Relaxed structures from a DFT study of these cases:
- (cyclopentadienyl)tris(dimethylamido)hafnium adsorbed on a full inhibitor layer of benzaldehyde (bound by benzaldehyde → C7H5O* + ½ H2; 2.5 per nm²) on bare Ru(0001)
- the reaction HfCp(NMe2)3 → C11H22HfN3* + H* (by C-H scission; HfCp(NMe2)3 = (cyclopentadienyl)tris(dimethylamido)hafnium) at a full inhibitor layer of benzaldehyde (bound by benzaldehyde → C7H5O* + ½ H2; 2.5 per nm²) on bare Ru(0001)
- the reaction [C7H5O]* + HfCp(NMe2)3 → NMe2* + [C7H5O]Hf(C5H5)(NMe2)2* (HfCp(NMe2)3 = (cyclopentadienyl)tris(dimethylamido)hafnium) at a full inhibitor layer of benzaldehyde (bound by benzaldehyde → C7H5O* + ½ H2; 2.5 per nm²) on bare Ru(0001)
- the reaction HfCp(NMe2)3 → Hf(C5H5)(NMe2)2* + NMe2* (HfCp(NMe2)3 = (cyclopentadienyl)tris(dimethylamido)hafnium) at a full inhibitor layer of benzaldehyde (bound by benzaldehyde → C7H5O* + ½ H2; 2.5 per nm²) on bare Ru(0001)
- (cyclopentadienyl)tris(dimethylamido)hafnium adsorbed on a full inhibitor layer of benzaldehyde (bound by benzaldehyde → C7H5O* + ½ H2; 2.5 per nm²), less one molecule per cell, on bare Ru(0001)
- the reaction HfCp(NMe2)3 → C11H22HfN3* + H* (by C-H scission; HfCp(NMe2)3 = (cyclopentadienyl)tris(dimethylamido)hafnium) at a full inhibitor layer of benzaldehyde (bound by benzaldehyde → C7H5O* + ½ H2; 2.5 per nm²), less one molecule per cell, on bare Ru(0001)
- the reaction [C7H5O]* + HfCp(NMe2)3 → NMe2* + [C7H5O]Hf(C5H5)(NMe2)2* (HfCp(NMe2)3 = (cyclopentadienyl)tris(dimethylamido)hafnium) at a full inhibitor layer of benzaldehyde (bound by benzaldehyde → C7H5O* + ½ H2; 2.5 per nm²), less one molecule per cell, on bare Ru(0001)
- the reaction HfCp(NMe2)3 → Hf(C5H5)(NMe2)2* + NMe2* (HfCp(NMe2)3 = (cyclopentadienyl)tris(dimethylamido)hafnium) at a full inhibitor layer of benzaldehyde (bound by benzaldehyde → C7H5O* + ½ H2; 2.5 per nm²), less one molecule per cell, on bare Ru(0001)

They can include metastable forms and reference structures, such as a clean host or a free molecule. Learned potentials proposed many of the starting structures, and made any amorphous part.

A slab (C39H43HfN3O4Ru100), relaxed in r2SCAN+rVV10 with the first 50 atoms held:
190
Lattice="13.485 0 0 -6.7425 11.6784 0 0 0 30" pbc="T T F"
Ru 0 1.557 6
Ru 2.697 1.557 6
Ru 5.394 1.557 6
Ru 8.091 1.557 6
Ru 10.788 1.557 6
Ru -1.349 3.893 6
Ru 1.348 3.893 6
Ru 4.045 3.893 6
Ru 6.742 3.893 6
Ru 9.439 3.893 6
Ru -2.697 6.229 6
Ru 0 6.229 6
Ru 2.697 6.229 6
Ru 5.394 6.229 6
Ru 8.091 6.229 6
Ru -4.046 8.564 6
Ru -1.349 8.564 6
Ru 1.348 8.564 6
Ru 4.045 8.564 6
Ru 6.742 8.564 6
Ru -5.394 10.9 6
Ru -2.697 10.9 6
Ru 0 10.9 6
Ru 2.697 10.9 6
Ru 5.394 10.9 6
Ru 1.348 0.779 8.126
Ru 4.045 0.779 8.126
Ru 6.742 0.779 8.126
Ru 9.439 0.779 8.126
Ru 12.136 0.779 8.126
Ru 0 3.114 8.126
Ru 2.697 3.114 8.126
Ru 5.394 3.114 8.126
Ru 8.091 3.114 8.126
Ru 10.788 3.114 8.126
Ru -1.349 5.45 8.126
Ru 1.348 5.45 8.126
Ru 4.045 5.45 8.126
Ru 6.742 5.45 8.126
Ru 9.439 5.45 8.126
Ru -2.697 7.786 8.126
Ru 0 7.786 8.126
Ru 2.697 7.786 8.126
Ru 5.394 7.786 8.126
Ru 8.091 7.786 8.126
Ru -4.046 10.121 8.126
Ru -1.349 10.121 8.126
Ru 1.348 10.121 8.126
Ru 4.045 10.121 8.126
Ru 6.742 10.121 8.126
Ru 0.007 1.566 10.225
Ru 2.715 1.558 10.246
Ru 8.088 1.553 10.22
Ru 10.782 1.561 10.243
Ru -1.348 3.899 10.235
Ru 6.75 3.887 10.243
Ru 9.442 3.896 10.242
Ru -2.697 6.238 10.232
Ru 0.005 6.213 10.249
Ru 2.711 6.225 10.247
Ru 5.385 6.231 10.24
Ru 8.082 6.233 10.236
Ru -1.342 8.559 10.242
Ru 1.35 8.558 10.228
Ru 4.045 8.571 10.245
Ru 6.736 8.571 10.245
Ru 0.008 10.886 10.231
Ru 5.388 10.912 10.242
Ru 5.388 1.554 10.259
Ru 1.353 3.894 10.258
Ru 4.053 3.891 10.25
Ru -4.046 8.565 10.266
Ru -5.391 10.891 10.252
Ru -2.688 10.885 10.253
Ru 2.69 10.897 10.259
Ru 1.349 0.793 12.247
Ru 4.058 0.736 12.304
Ru 6.747 0.759 12.268
Ru 12.164 0.786 12.311
Ru 5.41 3.073 12.318
Ru 8.112 3.08 12.312
Ru 10.776 3.111 12.326
Ru -1.379 5.483 12.343
Ru 4.025 5.481 12.276
Ru 9.416 5.472 12.315
Ru -2.658 7.756 12.291
Ru -0.033 7.77 12.278
Ru 2.711 7.785 12.267
Ru 5.378 7.76 12.285
Ru -1.348 10.095 12.345
Ru 6.761 10.147 12.311
Ru 9.403 0.789 12.36
Ru 0.035 3.103 12.386
Ru 2.722 3.086 12.395
Ru 1.376 5.47 12.367
Ru 6.724 5.456 12.36
Ru 8.06 7.827 12.35
Ru -4.004 10.142 12.35
Ru 1.325 10.067 12.428
Ru 4.019 10.112 12.39
C 7.078 3.683 13.95
C -1.323 4.215 13.963
C 5.424 11.252 13.956
C -2.391 10.288 14.059
O -3.194 11.35 14.108
O 5.99 3.122 14.377
O 11.217 3.434 14.383
C 0.066 4.034 14.403
C 7.465 5.038 14.372
C 8.877 5.397 14.429
O 6.421 10.543 14.377
C 4.036 11.042 14.397
C 8.501 0.319 14.522
C 9.899 0.524 14.476
C 2.041 2.544 14.532
C 0.598 2.711 14.519
C 2.9 3.679 14.531
C 2.336 5.013 14.516
C 0.931 5.204 14.477
C 6.441 6.034 14.486
C 9.212 6.776 14.484
C 6.824 7.424 14.467
C 8.202 7.796 14.514
C 3.52 9.709 14.512
C 2.078 9.532 14.556
C 1.212 10.658 14.555
H -0.691 8.282 14.674
H 10.326 1.454 14.831
H 9.581 4.667 14.809
H 5.448 5.756 14.822
H -3.267 7.048 14.787
H 6.11 8.19 14.758
H 7.859 1.131 14.855
H 2.449 1.593 14.861
H -0.037 1.902 14.86
H 3.925 3.56 14.861
H 2.962 5.832 14.86
H 0.496 6.122 14.855
H 1.692 8.587 14.93
H -5.028 8.785 14.872
H 4.151 8.913 14.889
H 0.203 10.539 14.925
C -2.337 9.5 15.308
C -1.396 8.476 15.483
H 5.881 0.407 16.072
H -3.94 10.578 16.25
H 7.627 3.383 16.39
C -3.225 9.771 16.362
H 12.261 0.54 16.46
H 10.3 3.422 16.511
C -1.376 7.709 16.637
H -0.647 6.914 16.748
H 6.068 1.969 16.863
C 6.014 0.899 17.051
H 4.4 10.246 17.051
H 11.879 2.086 17.23
H 0.266 10.053 17.162
C 8.219 3.451 17.29
C 11.929 1.011 17.398
C 9.627 3.474 17.355
C -3.211 8.995 17.511
H 5.095 0.694 17.623
C -2.297 7.955 17.651
N 7.18 0.414 17.76
N 10.658 0.475 17.834
C 4.032 10.711 17.977
H 12.721 0.819 18.139
C 0.265 10.68 18.064
H 3.072 10.251 18.22
H -3.92 9.198 18.304
Hf 8.892 1.313 18.477
H -2.297 7.347 18.548
C 7.712 3.508 18.611
H -0.697 10.505 18.57
C 9.998 3.543 18.721
H 1.051 10.32 18.733
H 4.737 10.442 18.78
H 6.67 3.486 18.893
H 11.008 3.549 19.106
C 8.814 3.573 19.498
N 8.875 0.523 20.365
H 6.783 0.53 20.524
H 10.959 0.457 20.584
H 8.761 3.612 20.576
C 7.668 0.443 21.159
C 10.054 0.395 21.193
H 3.325 11.109 21.723
H 0.863 11.161 21.693
H 7.619 1.237 21.923
H 10.107 1.182 21.963

A slab (C39H43HfN3O4Ru100), relaxed in r2SCAN+rVV10 with the first 50 atoms held:
190
Lattice="13.485 0 0 -6.7425 11.6784 0 0 0 30" pbc="T T F"
Ru 0 1.557 6
Ru 2.697 1.557 6
Ru 5.394 1.557 6
Ru 8.091 1.557 6
Ru 10.788 1.557 6
Ru -1.349 3.893 6
Ru 1.348 3.893 6
Ru 4.045 3.893 6
Ru 6.742 3.893 6
Ru 9.439 3.893 6
Ru -2.697 6.229 6
Ru 0 6.229 6
Ru 2.697 6.229 6
Ru 5.394 6.229 6
Ru 8.091 6.229 6
Ru -4.046 8.564 6
Ru -1.349 8.564 6
Ru 1.348 8.564 6
Ru 4.045 8.564 6
Ru 6.742 8.564 6
Ru -5.394 10.9 6
Ru -2.697 10.9 6
Ru 0 10.9 6
Ru 2.697 10.9 6
Ru 5.394 10.9 6
Ru 1.348 0.779 8.126
Ru 4.045 0.779 8.126
Ru 6.742 0.779 8.126
Ru 9.439 0.779 8.126
Ru 12.136 0.779 8.126
Ru 0 3.114 8.126
Ru 2.697 3.114 8.126
Ru 5.394 3.114 8.126
Ru 8.091 3.114 8.126
Ru 10.788 3.114 8.126
Ru -1.349 5.45 8.126
Ru 1.348 5.45 8.126
Ru 4.045 5.45 8.126
Ru 6.742 5.45 8.126
Ru 9.439 5.45 8.126
Ru -2.697 7.786 8.126
Ru 0 7.786 8.126
Ru 2.697 7.786 8.126
Ru 5.394 7.786 8.126
Ru 8.091 7.786 8.126
Ru -4.046 10.121 8.126
Ru -1.349 10.121 8.126
Ru 1.348 10.121 8.126
Ru 4.045 10.121 8.126
Ru 6.742 10.121 8.126
Ru 0.007 1.566 10.225
Ru 2.714 1.559 10.245
Ru 8.088 1.553 10.22
Ru 10.782 1.561 10.243
Ru -1.348 3.899 10.235
Ru 4.053 3.892 10.25
Ru 6.75 3.888 10.243
Ru 9.442 3.896 10.242
Ru -2.697 6.238 10.232
Ru 0.005 6.213 10.249
Ru 2.71 6.226 10.247
Ru 5.385 6.231 10.24
Ru 8.083 6.233 10.237
Ru -1.342 8.559 10.242
Ru 1.35 8.558 10.228
Ru 4.045 8.572 10.245
Ru 6.736 8.571 10.245
Ru 0.007 10.886 10.231
Ru 5.389 10.913 10.241
Ru 5.389 1.555 10.258
Ru 1.353 3.894 10.259
Ru -4.046 8.565 10.267
Ru -5.39 10.892 10.252
Ru -2.688 10.885 10.253
Ru 2.69 10.897 10.259
Ru 1.349 0.793 12.246
Ru 4.057 0.739 12.301
Ru 6.746 0.759 12.268
Ru 12.164 0.785 12.312
Ru 5.41 3.073 12.317
Ru 8.111 3.079 12.312
Ru 10.776 3.11 12.325
Ru -1.379 5.483 12.344
Ru 4.025 5.481 12.275
Ru 9.417 5.472 12.317
Ru -2.658 7.756 12.292
Ru -0.034 7.771 12.278
Ru 2.711 7.786 12.266
Ru 5.379 7.76 12.284
Ru -1.349 10.095 12.347
Ru 6.762 10.147 12.311
Ru 9.403 0.788 12.359
Ru 0.036 3.103 12.385
Ru 2.722 3.088 12.394
Ru 1.376 5.471 12.369
Ru 6.725 5.456 12.361
Ru 8.06 7.827 12.35
Ru -4.003 10.142 12.351
Ru 1.325 10.066 12.429
Ru 4.019 10.113 12.387
C 7.077 3.681 13.952
C -1.325 4.212 13.963
C 5.425 11.25 13.955
C -2.394 10.3 14.06
O -3.192 11.367 14.103
O 5.987 3.122 14.375
O 11.217 3.429 14.383
C 0.065 4.037 14.402
C 7.465 5.035 14.373
C 8.878 5.392 14.432
O 6.421 10.54 14.377
C 4.037 11.04 14.396
C 8.503 0.318 14.528
C 9.901 0.522 14.478
C 2.047 2.557 14.532
C 0.603 2.716 14.518
C 2.901 3.696 14.529
C 2.33 5.028 14.514
C 0.924 5.21 14.479
C 6.441 6.032 14.488
C 9.213 6.771 14.485
C 6.825 7.421 14.468
C 8.203 7.792 14.515
C 3.519 9.707 14.509
C 2.077 9.531 14.555
C 1.212 10.658 14.558
H -0.711 8.285 14.699
H 10.329 1.453 14.828
H 9.579 4.662 14.817
H 5.448 5.754 14.824
H -3.267 7.043 14.789
H 6.112 8.188 14.759
H 7.862 1.131 14.856
H 2.46 1.609 14.863
H -0.027 1.905 14.864
H 3.925 3.581 14.861
H 2.951 5.849 14.862
H 0.483 6.125 14.858
H 1.691 8.586 14.927
H -5.027 8.78 14.875
H 4.15 8.909 14.881
H 0.204 10.539 14.929
C -2.352 9.52 15.314
C -1.418 8.491 15.502
H 5.908 0.384 16.113
H -3.957 10.613 16.233
H 7.755 3.374 16.38
C -3.246 9.805 16.358
H 12.282 0.498 16.484
H 10.42 3.381 16.561
C -1.409 7.736 16.664
H 6.177 1.978 16.814
H -0.687 6.936 16.787
H 4.323 10.206 17.019
C 6.073 0.923 17.061
H 0.248 10.055 17.23
H 11.974 2.016 17.342
C 8.325 3.437 17.294
C 9.732 3.444 17.392
C 11.981 0.932 17.45
C -3.242 9.042 17.516
H 5.146 0.796 17.645
C -2.334 7.999 17.671
N 7.218 0.419 17.791
N 10.694 0.429 17.877
C 4.012 10.657 17.972
C 0.251 10.697 18.121
H 12.772 0.666 18.17
H 3.043 10.231 18.24
H -3.958 9.257 18.301
Hf 8.942 1.296 18.512
C 7.788 3.508 18.603
H -2.342 7.398 18.573
H -0.725 10.563 18.612
H 4.737 10.335 18.737
C 10.071 3.515 18.765
H 1.014 10.326 18.81
H 6.739 3.502 18.861
H 11.072 3.511 19.174
C 8.87 3.565 19.515
N 8.907 0.509 20.4
H 10.978 0.276 20.615
H 6.821 0.676 20.565
H 8.793 3.613 20.59
C 10.071 0.268 21.223
C 7.697 0.496 21.194
H 3.266 10.97 21.728
H 0.814 11.204 21.694
H 10.185 1.028 22.013
H 7.711 1.264 21.985

A slab (C39H43HfN3O4Ru100), relaxed in r2SCAN+rVV10 with the first 50 atoms held:
190
Lattice="13.485 0 0 -6.7425 11.6784 0 0 0 30" pbc="T T F"
Ru 0 1.557 6
Ru 2.697 1.557 6
Ru 5.394 1.557 6
Ru 8.091 1.557 6
Ru 10.788 1.557 6
Ru -1.349 3.893 6
Ru 1.348 3.893 6
Ru 4.045 3.893 6
Ru 6.742 3.893 6
Ru 9.439 3.893 6
Ru -2.697 6.229 6
Ru 0 6.229 6
Ru 2.697 6.229 6
Ru 5.394 6.229 6
Ru 8.091 6.229 6
Ru -4.046 8.564 6
Ru -1.349 8.564 6
Ru 1.348 8.564 6
Ru 4.045 8.564 6
Ru 6.742 8.564 6
Ru -5.394 10.9 6
Ru -2.697 10.9 6
Ru 0 10.9 6
Ru 2.697 10.9 6
Ru 5.394 10.9 6
Ru 1.348 0.779 8.126
Ru 4.045 0.779 8.126
Ru 6.742 0.779 8.126
Ru 9.439 0.779 8.126
Ru 12.136 0.779 8.126
Ru 0 3.114 8.126
Ru 2.697 3.114 8.126
Ru 5.394 3.114 8.126
Ru 8.091 3.114 8.126
Ru 10.788 3.114 8.126
Ru -1.349 5.45 8.126
Ru 1.348 5.45 8.126
Ru 4.045 5.45 8.126
Ru 6.742 5.45 8.126
Ru 9.439 5.45 8.126
Ru -2.697 7.786 8.126
Ru 0 7.786 8.126
Ru 2.697 7.786 8.126
Ru 5.394 7.786 8.126
Ru 8.091 7.786 8.126
Ru -4.046 10.121 8.126
Ru -1.349 10.121 8.126
Ru 1.348 10.121 8.126
Ru 4.045 10.121 8.126
Ru 6.742 10.121 8.126
Ru 0.007 1.565 10.221
Ru 2.696 1.561 10.249
Ru 5.385 1.563 10.248
Ru 8.088 1.551 10.221
Ru -1.359 3.894 10.24
Ru 1.351 3.895 10.243
Ru 6.75 3.897 10.226
Ru -2.698 6.241 10.227
Ru 2.707 6.236 10.24
Ru 5.394 6.226 10.243
Ru -4.046 8.569 10.242
Ru -1.337 8.559 10.241
Ru 1.344 8.557 10.231
Ru 4.047 8.552 10.237
Ru 6.742 8.569 10.245
Ru -0.016 10.887 10.236
Ru 2.69 10.903 10.225
Ru 5.408 10.921 10.238
Ru 10.782 1.566 10.259
Ru 4.049 3.899 10.254
Ru 9.441 3.895 10.265
Ru 0.009 6.22 10.259
Ru 8.083 6.229 10.256
Ru -5.386 10.903 10.254
Ru -2.689 10.888 10.251
Ru 1.369 0.787 12.279
Ru 4.075 0.755 12.295
Ru 6.73 0.762 12.251
Ru 12.147 0.775 12.336
Ru 5.405 3.112 12.304
Ru -1.366 5.482 12.344
Ru 1.358 5.462 12.324
Ru 4.037 5.485 12.286
Ru -2.664 7.776 12.275
Ru -0.03 7.787 12.288
Ru 5.388 7.751 12.262
Ru -4.041 10.116 12.278
Ru 1.286 10.13 12.349
Ru 4.065 10.114 12.286
Ru 6.789 10.169 12.314
Ru 9.448 0.732 12.35
Ru 0.021 3.111 12.379
Ru 2.731 3.079 12.364
Ru 8.069 3.08 12.352
Ru 10.803 3.12 12.381
Ru 6.739 5.473 12.403
Ru 9.448 5.501 12.353
Ru 2.698 7.822 12.352
Ru 8.064 7.829 12.4
Ru -1.404 10.123 12.422
H 9.357 2.292 13.314
C 6.999 3.796 13.947
C -1.246 4.28 14.002
C 5.353 11.191 13.953
C -2.016 10.728 14.24
O 4.28 0.263 14.319
C 4.033 10.656 14.347
O 5.894 3.265 14.381
O 11.295 3.502 14.439
C 0.137 4.005 14.399
C 1.139 5.068 14.44
C 7.51 5.09 14.414
C 3.894 9.228 14.414
O 6.433 10.59 14.373
C 1.575 10.875 14.446
C 2.869 11.551 14.359
C 1.891 2.259 14.479
C 0.498 2.623 14.501
C 2.891 3.274 14.526
C 2.512 4.657 14.462
C 8.951 5.27 14.468
C 6.633 6.221 14.519
C 9.498 6.571 14.5
C 7.224 7.55 14.528
C 8.635 7.73 14.529
C 2.61 8.568 14.465
C 1.449 9.454 14.468
H 3.271 5.392 14.735
H -1.337 8.142 14.749
H 4.774 8.646 14.667
H 2.182 1.248 14.758
H -0.243 1.897 14.805
H 3.893 3.025 14.843
H 9.571 4.446 14.79
H -2.958 6.681 14.812
H 0.516 9.044 14.831
H 0.719 11.459 14.78
H 0.857 6.016 14.89
H 5.621 6.091 14.887
H 6.637 8.398 14.858
H -4.444 8.669 14.892
H 9.735 0.773 14.966
H 2.536 7.651 15.05
H 8.331 2.649 15.372
C -2.044 10.003 15.538
C -1.653 8.665 15.654
H 6.426 1.871 16.153
C 8.876 2.235 16.221
H 12.301 0.849 16.327
H 9.951 2.402 16.259
H 3.927 0.014 16.613
H 5.275 10.139 16.687
C -2.493 10.661 16.697
H -1.409 6.957 16.922
C -1.705 8 16.869
H 2.075 10.471 17.028
H 6.576 0.346 17.071
C 6.825 1.409 17.061
N 8.277 1.577 17.152
C 12.111 0.972 17.4
H 11.749 1.995 17.55
H 0.477 9.862 17.475
C 4.952 10.322 17.719
H 1.938 8.914 17.838
C 1.519 9.929 17.811
H -0.412 0.875 17.924
H 6.358 1.865 17.939
C -2.543 9.997 17.915
N 4.405 11.662 17.858
C -2.152 8.663 18.009
H 4.214 9.568 17.993
H 5.831 10.192 18.366
Hf 9.431 0.569 18.737
H -2.903 10.518 18.796
H -2.204 8.144 18.959
N 1.63 10.598 19.107
H 10.597 3.429 19.264
H 7.948 3.268 19.62
C 10.084 2.685 19.858
H -0.155 9.827 19.905
C 8.681 2.602 20.05
C 0.914 9.897 20.143
H 1.289 8.871 20.257
H 11.747 1.415 20.624
C 10.69 1.628 20.576
C 8.419 1.496 20.883
H 1.024 10.408 21.099
C 9.657 0.881 21.196
H 7.443 1.154 21.193
H 9.794 0 21.806

A slab (C39H43HfN3O4Ru100), relaxed in r2SCAN+rVV10 with the first 50 atoms held:
190
Lattice="13.485 0 0 -6.7425 11.6784 0 0 0 30" pbc="T T F"
Ru 0 1.557 6
Ru 2.697 1.557 6
Ru 5.394 1.557 6
Ru 8.091 1.557 6
Ru 10.788 1.557 6
Ru -1.349 3.893 6
Ru 1.348 3.893 6
Ru 4.045 3.893 6
Ru 6.742 3.893 6
Ru 9.439 3.893 6
Ru -2.697 6.229 6
Ru 0 6.229 6
Ru 2.697 6.229 6
Ru 5.394 6.229 6
Ru 8.091 6.229 6
Ru -4.046 8.564 6
Ru -1.349 8.564 6
Ru 1.348 8.564 6
Ru 4.045 8.564 6
Ru 6.742 8.564 6
Ru -5.394 10.9 6
Ru -2.697 10.9 6
Ru 0 10.9 6
Ru 2.697 10.9 6
Ru 5.394 10.9 6
Ru 1.348 0.779 8.126
Ru 4.045 0.779 8.126
Ru 6.742 0.779 8.126
Ru 9.439 0.779 8.126
Ru 12.136 0.779 8.126
Ru 0 3.114 8.126
Ru 2.697 3.114 8.126
Ru 5.394 3.114 8.126
Ru 8.091 3.114 8.126
Ru 10.788 3.114 8.126
Ru -1.349 5.45 8.126
Ru 1.348 5.45 8.126
Ru 4.045 5.45 8.126
Ru 6.742 5.45 8.126
Ru 9.439 5.45 8.126
Ru -2.697 7.786 8.126
Ru 0 7.786 8.126
Ru 2.697 7.786 8.126
Ru 5.394 7.786 8.126
Ru 8.091 7.786 8.126
Ru -4.046 10.121 8.126
Ru -1.349 10.121 8.126
Ru 1.348 10.121 8.126
Ru 4.045 10.121 8.126
Ru 6.742 10.121 8.126
Ru 0.006 1.567 10.222
Ru 2.697 1.561 10.248
Ru 5.384 1.562 10.248
Ru 8.087 1.55 10.22
Ru -1.358 3.894 10.239
Ru 1.351 3.894 10.248
Ru 6.749 3.896 10.226
Ru -2.698 6.241 10.227
Ru 2.707 6.236 10.239
Ru 5.393 6.225 10.243
Ru -4.047 8.568 10.243
Ru -1.338 8.558 10.24
Ru 1.344 8.556 10.232
Ru 4.046 8.553 10.237
Ru 6.742 8.568 10.245
Ru -0.017 10.886 10.236
Ru 2.69 10.902 10.224
Ru 5.408 10.921 10.238
Ru 10.783 1.564 10.259
Ru 4.048 3.897 10.252
Ru 9.441 3.895 10.264
Ru 0.009 6.219 10.259
Ru 8.082 6.227 10.255
Ru -5.387 10.901 10.255
Ru -2.69 10.887 10.252
Ru 1.369 0.784 12.273
Ru 4.072 0.753 12.298
Ru 6.729 0.76 12.251
Ru 12.149 0.776 12.337
Ru 5.403 3.109 12.305
Ru 8.07 3.08 12.35
Ru -1.37 5.479 12.344
Ru 1.364 5.465 12.331
Ru 4.035 5.485 12.285
Ru 9.447 5.5 12.349
Ru -2.663 7.773 12.275
Ru -0.031 7.786 12.288
Ru 5.389 7.75 12.262
Ru -4.042 10.116 12.279
Ru 1.284 10.128 12.344
Ru 4.065 10.114 12.287
Ru 6.787 10.166 12.314
Ru 9.448 0.731 12.35
Ru 0.024 3.11 12.381
Ru 2.725 3.077 12.367
Ru 10.802 3.116 12.378
Ru 6.738 5.469 12.402
Ru 2.698 7.824 12.351
Ru 8.063 7.826 12.396
Ru -1.405 10.121 12.422
H 9.351 2.288 13.315
C 7.004 3.795 13.943
C -1.258 4.274 14.001
C 5.356 11.192 13.954
C -2.023 10.719 14.239
O 4.263 0.251 14.32
C 4.033 10.664 14.349
O 5.904 3.255 14.382
O 11.291 3.489 14.44
C 0.128 4.023 14.402
C 7.51 5.089 14.414
C 3.886 9.237 14.42
O 6.433 10.586 14.372
C 1.577 10.898 14.443
C 2.875 11.566 14.362
C 1.932 2.331 14.49
C 0.527 2.653 14.504
C 2.902 3.373 14.526
C 2.482 4.748 14.474
C 1.101 5.111 14.45
C 8.952 5.278 14.467
C 6.628 6.215 14.52
C 9.488 6.582 14.502
C 7.211 7.547 14.527
C 8.621 7.736 14.529
C 2.598 8.585 14.465
C 1.442 9.479 14.467
H -1.332 8.136 14.748
H 4.761 8.65 14.675
H 2.251 1.331 14.771
H -0.192 1.906 14.809
H 3.911 3.155 14.843
H 9.577 4.455 14.784
H 3.216 5.503 14.758
H -2.966 6.698 14.807
H 0.506 9.075 14.829
H 0.722 11.488 14.769
H 0.783 6.058 14.876
H 5.615 6.08 14.882
H 6.619 8.392 14.853
H -4.463 8.677 14.889
H 9.748 0.787 14.966
H 2.515 7.668 15.049
H 8.286 2.692 15.406
C -2.044 9.994 15.538
C -1.646 8.658 15.654
H 6.402 1.87 16.186
C 8.846 2.266 16.238
H 12.273 0.906 16.289
H 9.92 2.444 16.266
H 3.929 0.005 16.615
H 5.334 10.181 16.663
C -2.49 10.652 16.699
H -1.387 6.954 16.924
C -1.689 7.995 16.871
H 6.595 0.307 17.026
H 2.099 10.472 17.005
C 6.82 1.374 17.067
N 8.269 1.569 17.152
C 12.102 1.014 17.366
H 11.723 2.029 17.533
H 0.522 9.821 17.467
C 5.001 10.355 17.692
N 11.166 0.004 17.833
H 2.01 8.901 17.794
C 1.567 9.906 17.789
H -0.41 0.932 17.872
C -2.531 9.991 17.918
H 6.353 1.773 17.972
C -2.133 8.659 18.012
H 4.277 9.584 17.961
H 5.879 10.242 18.345
Hf 9.445 0.554 18.723
H -2.889 10.512 18.799
H -2.177 8.141 18.963
N 1.682 10.559 19.092
H 10.529 3.444 19.253
H 7.893 3.199 19.653
C 10.05 2.681 19.849
H -0.068 9.729 19.907
C 8.654 2.553 20.064
C 1.002 9.826 20.13
H 1.408 8.809 20.223
C 10.7 1.637 20.547
H 11.764 1.456 20.575
C 8.44 1.432 20.892
H 1.114 10.326 21.091
C 9.701 0.853 21.179
H 7.48 1.057 21.214
H 3.133 11.649 21.777
